Relaxed surfaces of Dy6MoO12 (R-3)

Miller indices refer to the conventional cell with roughly a = 9.7 Å, c = 9.3 Å. A slab's termination, or an adsorbate's site, needn't be the most stable one. Unless it was free, the lattice is the bulk crystal's, which may come from another functional.

A (0001) slab (18 Dy, 3 Mo and 36 O atoms), relaxed in r2SCAN:
57
Lattice="9.7386 0 0 4.8693 8.4338 0 0 0 23.631" pbc="T T F"
O 1.615 0.382 7.796
O 8.601 1.207 7.796
O 4.393 6.845 7.796
O 10.947 4.089 8.098
O 7.806 5.342 8.098
O 10.462 7.436 8.098
Mo 0 0 8.598
Dy 8.91 3.502 8.575
Dy 11.989 5.965 8.575
Dy 8.317 7.401 8.575
Dy 6.388 0.904 8.986
Dy 2.458 2.45 8.986
Dy 5.762 5.08 8.986
O 4.113 1.005 9.262
O 6.812 3.06 9.262
O 3.683 4.369 9.262
O 10.214 1.614 9.822
O 6.029 7.215 9.822
O 12.972 8.039 9.822
O 9.114 4.127 10.765
O 11.345 5.83 10.765
O 8.756 6.911 10.765
O 6.137 1.174 11.167
O 2.817 2.533 11.167
O 5.654 4.728 11.167
Dy 4.051 0.708 11.589
Dy 7.101 3.154 11.589
Dy 3.457 4.572 11.589
Mo 9.739 5.623 11.815
Dy 10.557 2.104 12.042
Dy 6.282 6.673 12.042
Dy 12.377 8.091 12.042
O 2.052 0.279 12.464
O 8.471 1.638 12.464
O 4.085 6.517 12.464
O 10.721 4.334 12.866
O 8.132 5.415 12.866
O 10.363 7.118 12.866
O 4.393 1.197 13.809
O 6.505 3.206 13.809
O 3.709 4.03 13.809
O 10.494 1.806 14.369
O 6.056 6.876 14.369
O 12.665 8.185 14.369
Dy 2.411 0.362 14.645
Dy 8.22 1.907 14.645
Dy 3.977 6.165 14.645
Mo 4.869 2.811 15.033
Dy 11.16 3.845 15.056
Dy 7.488 5.28 15.056
Dy 10.567 7.743 15.056
O 9.015 3.809 15.533
O 11.671 5.903 15.533
O 8.53 7.156 15.533
O 6.007 1.604 15.835
O 3.255 2.43 15.835
O 5.346 4.4 15.835

A (0001) slab with OH added as an adsorbate (18 Dy, 1 H, 3 Mo and 37 O atoms, net moment 1 μB), relaxed in r2SCAN with the first 29 atoms held:
59
Lattice="9.7386 0 0 4.8693 8.4338 0 0 0 23.631" pbc="T T F"
O 1.615 0.382 6.546
O 8.601 1.207 6.546
O 4.393 6.845 6.546
O 10.947 4.089 6.848
O 7.806 5.342 6.848
O 10.462 7.436 6.848
Mo 0 0 7.348
Dy 8.91 3.502 7.325
Dy 11.989 5.965 7.325
Dy 8.317 7.401 7.325
Dy 6.388 0.904 7.736
Dy 2.458 2.45 7.736
Dy 5.762 5.08 7.736
O 4.113 1.005 8.012
O 6.812 3.06 8.012
O 3.683 4.369 8.012
O 10.214 1.614 8.572
O 6.029 7.215 8.572
O 12.972 8.039 8.572
O 9.114 4.127 9.515
O 11.345 5.83 9.515
O 8.756 6.911 9.515
O 6.137 1.174 9.917
O 2.817 2.533 9.917
O 5.654 4.728 9.917
Dy 4.051 0.708 10.339
Dy 7.101 3.154 10.339
Dy 3.457 4.572 10.339
Mo 9.739 5.623 10.565
Dy 10.546 2.145 10.753
Dy 6.323 6.662 10.753
Dy 12.347 8.061 10.753
O 2.01 0.285 11.241
O 8.488 1.599 11.239
O 4.109 6.55 11.239
O 10.793 4.392 11.583
O 8.146 5.325 11.583
O 10.276 7.151 11.584
O 4.338 1.189 12.616
O 6.547 3.163 12.616
O 3.727 4.085 12.616
O 10.588 1.975 12.994
O 6.153 6.71 12.991
O 12.473 8.183 12.993
Dy 2.189 0.288 13.471
Dy 8.387 1.753 13.468
Dy 4.026 6.389 13.469
Dy 11.332 3.91 13.749
Dy 7.457 5.104 13.747
Dy 10.429 7.855 13.75
Mo 4.869 2.809 13.828
O 9.117 3.763 14.259
O 11.662 6.011 14.263
O 8.44 7.094 14.261
O 5.964 1.574 14.64
O 3.253 2.484 14.642
O 5.393 4.376 14.637
O 4.872 8.433 14.69
H 0.001 -0.001 15.651

A (0001) slab with OH added as an adsorbate (18 Dy, 1 H, 3 Mo and 37 O atoms, net moment 1 μB), relaxed in r2SCAN with the first 29 atoms held:
59
Lattice="9.7386 0 0 4.8693 8.4338 0 0 0 23.631" pbc="T T F"
O 1.615 0.382 6.546
O 8.601 1.207 6.546
O 4.393 6.845 6.546
O 10.947 4.089 6.848
O 7.806 5.342 6.848
O 10.462 7.436 6.848
Mo 0 0 7.348
Dy 8.91 3.502 7.325
Dy 11.989 5.965 7.325
Dy 8.317 7.401 7.325
Dy 6.388 0.904 7.736
Dy 2.458 2.45 7.736
Dy 5.762 5.08 7.736
O 4.113 1.005 8.012
O 6.812 3.06 8.012
O 3.683 4.369 8.012
O 10.214 1.614 8.572
O 6.029 7.215 8.572
O 12.972 8.039 8.572
O 9.114 4.127 9.515
O 11.345 5.83 9.515
O 8.756 6.911 9.515
O 6.137 1.174 9.917
O 2.817 2.533 9.917
O 5.654 4.728 9.917
Dy 4.051 0.708 10.339
Dy 7.101 3.154 10.339
Dy 3.457 4.572 10.339
Mo 9.739 5.623 10.565
Dy 10.538 2.159 10.745
Dy 6.338 6.663 10.76
Dy 12.359 8.068 10.752
O 1.998 0.29 11.212
O 8.486 1.6 11.214
O 4.136 6.548 11.306
O 10.791 4.413 11.601
O 8.14 5.316 11.579
O 10.274 7.158 11.576
O 4.285 1.158 12.608
O 6.552 3.15 12.62
O 3.748 3.993 12.583
O 10.558 1.985 12.961
O 12.435 8.206 12.975
O 6.214 6.758 13.051
Dy 2.208 0.408 13.425
Dy 8.391 1.763 13.457
Dy 3.98 6.457 13.538
Dy 7.39 4.973 13.739
Dy 10.452 7.824 13.731
Mo 4.774 2.806 13.819
Dy 11.213 3.926 13.797
O 8.34 7.048 14.198
O 9.06 3.767 14.32
O 11.668 6.006 14.279
O 5.876 1.553 14.613
O 3.161 2.451 14.639
O 5.331 4.352 14.647
O 9.655 0.01 14.698
H 9.69 0.04 15.658

A (0001) slab with OH added as an adsorbate (18 Dy, 1 H, 3 Mo and 37 O atoms, net moment 1 μB), relaxed in r2SCAN with the first 29 atoms held:
59
Lattice="9.7386 0 0 4.8693 8.4338 0 0 0 23.631" pbc="T T F"
O 1.615 0.382 6.546
O 8.601 1.207 6.546
O 4.393 6.845 6.546
O 10.947 4.089 6.848
O 7.806 5.342 6.848
O 10.462 7.436 6.848
Mo 0 0 7.348
Dy 8.91 3.502 7.325
Dy 11.989 5.965 7.325
Dy 8.317 7.401 7.325
Dy 6.388 0.904 7.736
Dy 2.458 2.45 7.736
Dy 5.762 5.08 7.736
O 4.113 1.005 8.012
O 6.812 3.06 8.012
O 3.683 4.369 8.012
O 10.214 1.614 8.572
O 6.029 7.215 8.572
O 12.972 8.039 8.572
O 9.114 4.127 9.515
O 11.345 5.83 9.515
O 8.756 6.911 9.515
O 6.137 1.174 9.917
O 2.817 2.533 9.917
O 5.654 4.728 9.917
Dy 4.051 0.708 10.339
Dy 7.101 3.154 10.339
Dy 3.457 4.572 10.339
Mo 9.739 5.623 10.565
Dy 10.546 2.137 10.778
Dy 6.266 6.695 10.767
Dy 12.373 8.103 10.799
O 2.056 0.283 11.209
O 8.467 1.635 11.229
O 4.075 6.517 11.216
O 10.681 4.38 11.646
O 8.083 5.427 11.595
O 10.344 7.14 11.611
O 4.405 1.22 12.559
O 6.507 3.185 12.583
O 3.65 4.034 12.581
O 10.529 1.869 13.003
O 6.015 6.915 13.128
O 12.648 8.184 13.128
Dy 2.4 0.395 13.39
Dy 3.943 6.152 13.398
Dy 8.288 1.864 13.453
Dy 7.404 5.337 13.74
Mo 4.903 2.784 13.787
Dy 10.554 7.719 13.805
Dy 11.231 3.782 13.888
O 8.993 3.931 14.242
O 11.65 5.886 14.3
O 8.5 7.166 14.252
O 6.01 1.591 14.621
O 3.283 2.396 14.596
O 5.333 4.412 14.564
O 9.712 2.296 15.437
H 9.316 2.708 16.217

A (0001) slab (18 Dy, 3 Mo and 36 O atoms), relaxed in HSE06+D4 with the first 29 atoms held:
57
Lattice="9.7386 0 0 4.8693 8.4338 0 0 0 23.631" pbc="T T F"
O 1.615 0.382 6.546
O 8.601 1.207 6.546
O 4.393 6.845 6.546
O 10.947 4.089 6.848
O 7.806 5.342 6.848
O 10.462 7.436 6.848
Mo 0 0 7.348
Dy 8.91 3.502 7.325
Dy 11.989 5.965 7.325
Dy 8.317 7.401 7.325
Dy 6.388 0.904 7.736
Dy 2.458 2.45 7.736
Dy 5.762 5.08 7.736
O 4.113 1.005 8.012
O 6.812 3.06 8.012
O 3.683 4.369 8.012
O 10.214 1.614 8.572
O 6.029 7.215 8.572
O 12.972 8.039 8.572
O 9.114 4.127 9.515
O 11.345 5.83 9.515
O 8.756 6.911 9.515
O 6.137 1.174 9.917
O 2.817 2.533 9.917
O 5.654 4.728 9.917
Dy 4.051 0.708 10.339
Dy 7.101 3.154 10.339
Dy 3.457 4.572 10.339
Mo 9.739 5.623 10.565
Dy 10.559 2.1 10.772
Dy 6.278 6.673 10.772
Dy 12.379 8.094 10.772
O 2.05 0.275 11.195
O 8.476 1.638 11.195
O 4.082 6.521 11.195
O 10.705 4.342 11.596
O 8.146 5.426 11.596
O 10.365 7.1 11.596
O 4.386 1.2 12.537
O 6.507 3.199 12.537
O 3.715 4.036 12.537
O 10.502 1.81 13.094
O 6.055 6.868 13.094
O 12.659 8.19 13.094
Dy 2.409 0.357 13.36
Dy 8.225 1.907 13.36
Dy 3.974 6.169 13.36
Mo 4.869 2.811 13.756
Dy 11.155 3.85 13.768
Dy 7.495 5.282 13.768
Dy 10.565 7.735 13.768
O 9.014 3.81 14.238
O 11.671 5.902 14.238
O 8.531 7.156 14.238
O 5.988 1.612 14.544
O 3.271 2.442 14.544
O 5.349 4.38 14.544

A (0001) slab with OH added as an adsorbate (18 Dy, 1 H, 3 Mo and 37 O atoms, net moment 1 μB), relaxed in HSE06+D4 with the first 29 atoms held:
59
Lattice="9.7386 0 0 4.8693 8.4338 0 0 0 23.631" pbc="T T F"
O 1.615 0.382 6.546
O 8.601 1.207 6.546
O 4.393 6.845 6.546
O 10.947 4.089 6.848
O 7.806 5.342 6.848
O 10.462 7.436 6.848
Mo 0 0 7.348
Dy 8.91 3.502 7.325
Dy 11.989 5.965 7.325
Dy 8.317 7.401 7.325
Dy 6.388 0.904 7.736
Dy 2.458 2.45 7.736
Dy 5.762 5.08 7.736
O 4.113 1.005 8.012
O 6.812 3.06 8.012
O 3.683 4.369 8.012
O 10.214 1.614 8.572
O 6.029 7.215 8.572
O 12.972 8.039 8.572
O 9.114 4.127 9.515
O 11.345 5.83 9.515
O 8.756 6.911 9.515
O 6.137 1.174 9.917
O 2.817 2.533 9.917
O 5.654 4.728 9.917
Dy 4.051 0.708 10.339
Dy 7.101 3.154 10.339
Dy 3.457 4.572 10.339
Mo 9.739 5.623 10.565
Dy 10.542 2.164 10.721
Dy 12.365 8.074 10.731
Dy 6.333 6.662 10.755
O 1.987 0.288 11.186
O 8.496 1.604 11.188
O 4.126 6.548 11.291
O 10.782 4.426 11.582
O 8.163 5.326 11.568
O 10.279 7.145 11.558
O 3.767 3.945 12.539
O 4.268 1.121 12.598
O 6.564 3.142 12.601
O 10.572 1.997 12.93
O 12.438 8.228 12.948
O 6.251 6.754 13.036
Dy 2.195 0.412 13.38
Dy 8.415 1.776 13.41
Dy 3.99 6.496 13.497
Dy 7.365 4.944 13.703
Dy 10.472 7.835 13.68
Mo 4.754 2.803 13.795
Dy 11.203 3.943 13.763
O 11.678 6.014 14.224
O 8.312 7.039 14.249
O 9.062 3.774 14.274
O 5.836 1.556 14.571
O 3.164 2.466 14.606
O 5.321 4.322 14.612
O 9.662 0.027 14.654
H 9.696 0.045 15.611
